Relaxed structures: GaN/Al0.5625Ga0.4375N on Al0.5625Ga0.4375N(10−10)

Each layer is strained to the substrate's lattice, and an alloy is one quasirandom cell.

Bulk GaN, strained in its (10-10) plane (GaN), relaxed in r2SCAN+rVV10:
{"group": "Cmc2_1", "cell": {"a": 3.137, "b": 5.58, "c": 5.062}, "sites": [["Ga", "4a", 0, 0.3344, 0.2471], ["N", "4a", 0, 0.3358, 0.6279]]}

Bulk Al0.5625Ga0.4375N, strained in its (10-10) plane (9 Al, 7 Ga and 16 N atoms), relaxed in r2SCAN+rVV10:
32
Lattice="10.124 0 0 0 6.274 0 0 -3.137 5.4319" pbc="T T T"
N 0.628 1.572 0.941
Al 3.786 1.571 0.909
N 5.673 1.604 0.889
Al 8.848 1.575 0.903
N 0.691 4.704 0.943
Ga 3.788 4.703 0.913
N 5.735 4.672 0.892
Ga 8.851 4.698 0.906
Al 1.262 0.009 1.807
N 3.163 0.038 1.829
Ga 6.311 0.009 1.81
N 8.254 0.035 1.789
Al 1.265 3.129 1.809
N 3.159 3.099 1.833
Al 6.304 3.129 1.811
N 8.195 3.099 1.789
N 0.663 -0.003 3.586
Al 3.795 -0.002 3.616
Ga 8.841 -0.004 3.628
N 0.653 3.14 3.583
Al 3.805 3.139 3.613
N 5.707 3.14 3.616
Ga 8.829 3.139 3.621
N 5.687 -0.002 3.656
Ga 1.281 -1.57 4.532
N 3.239 -1.571 4.526
Al 6.288 -1.568 4.531
Ga 1.281 1.571 4.523
N 3.228 1.571 4.485
Al 6.288 1.569 4.521
N 8.177 1.568 4.528
N 8.189 -1.569 4.571

A superlattice of the two layers (18 Al, 46 Ga and 64 N atoms), relaxed in r2SCAN:
128
Lattice="10.124 0 0 0 6.274 0 0 0 22.0238" pbc="T T T"
N 0.651 1.568 0.917
Ga 3.797 1.567 0.915
N 5.729 1.565 0.884
Ga 8.838 1.568 0.929
N 0.65 4.706 0.922
Ga 3.796 4.706 0.923
N 5.727 4.708 0.888
Ga 8.839 4.706 0.936
Ga 1.255 0.001 1.87
N 3.186 0.001 1.869
Ga 6.318 0 1.856
N 8.247 0.001 1.887
Ga 1.255 3.136 1.868
N 3.187 3.135 1.867
Ga 6.317 3.136 1.85
N 8.247 3.135 1.885
N 0.655 0 3.71
Ga 3.788 0 3.713
N 5.716 0 3.699
Ga 8.85 0 3.722
N 0.655 3.137 3.709
Ga 3.789 3.137 3.712
N 5.716 3.137 3.696
Ga 8.849 3.137 3.721
Ga 6.318 1.568 4.649
Ga 1.258 1.569 4.657
N 3.186 1.569 4.663
N 8.246 1.568 4.667
Ga 1.258 4.705 4.659
N 3.187 4.705 4.666
Ga 6.318 4.705 4.651
N 8.247 4.705 4.671
N 0.655 1.568 6.497
Ga 3.789 1.568 6.503
N 5.717 1.568 6.491
Ga 8.851 1.568 6.504
N 0.656 4.706 6.501
Ga 3.789 4.706 6.51
N 5.717 4.707 6.495
Ga 8.85 4.706 6.511
Ga 1.259 0.002 7.449
Ga 6.319 0.002 7.447
Ga 1.259 3.136 7.448
Ga 6.319 3.136 7.442
N 3.188 0.003 7.46
N 8.248 0.003 7.456
N 3.187 3.134 7.458
N 8.248 3.134 7.454
N 0.656 0.005 9.29
Ga 3.789 0.009 9.304
N 5.72 0.006 9.292
Ga 8.848 0.009 9.295
N 0.656 3.133 9.289
Ga 3.788 3.128 9.301
N 5.718 3.133 9.281
Ga 8.848 3.128 9.292
Ga 1.258 1.57 10.248
Ga 1.257 4.705 10.232
N 3.186 4.705 10.233
Ga 6.317 4.702 10.232
N 8.249 4.705 10.221
N 3.194 1.569 10.289
Ga 6.319 1.574 10.25
N 8.26 1.569 10.277
N 0.625 1.572 12.1
Al 3.768 1.572 12.082
N 5.651 1.607 12.082
Al 8.855 1.576 12.058
N 0.689 4.704 12.097
Ga 3.772 4.703 12.077
N 5.716 4.669 12.08
Ga 8.856 4.698 12.053
N 8.246 0.036 12.936
N 8.188 3.1 12.936
Al 1.258 0.009 12.963
N 3.155 0.037 12.997
Ga 6.305 0.009 12.978
Al 1.259 3.13 12.966
N 3.149 3.1 13.002
Al 6.3 3.129 12.983
N 0.644 3.14 14.739
N 0.655 6.272 14.741
Al 3.798 3.14 14.777
N 5.701 3.14 14.784
Ga 8.821 3.139 14.774
Al 3.789 6.272 14.779
N 5.681 6.272 14.823
Ga 8.832 6.271 14.781
N 3.221 1.571 15.647
Ga 1.273 1.571 15.68
Al 6.282 1.569 15.686
N 8.17 1.568 15.685
Ga 1.273 4.704 15.688
N 3.232 4.703 15.686
Al 6.282 4.705 15.695
N 8.182 4.705 15.725
N 5.728 1.535 17.488
N 0.684 1.567 17.533
Ga 3.78 1.566 17.508
Ga 8.843 1.562 17.498
N 0.62 4.708 17.527
Al 3.778 4.708 17.498
N 5.665 4.74 17.482
Al 8.841 4.712 17.489
Al 1.255 3.148 18.396
Ga 6.305 3.147 18.406
N 3.156 3.178 18.419
N 8.247 3.176 18.382
N 3.15 6.232 18.42
N 8.188 6.232 18.379
Al 1.256 6.264 18.396
Al 6.298 6.263 18.402
N 0.655 3.138 20.174
Al 3.789 3.142 20.204
Ga 8.837 3.142 20.223
N 0.644 6.273 20.169
Al 3.799 6.268 20.198
N 5.698 6.272 20.203
Ga 8.824 6.268 20.211
N 5.679 3.138 20.255
Ga 1.275 1.565 21.11
N 3.223 1.565 21.073
Al 6.285 1.563 21.11
N 8.171 1.567 21.129
Ga 1.275 4.708 21.117
N 3.221 4.708 21.086
Al 6.284 4.71 21.116
N 8.169 4.705 21.143
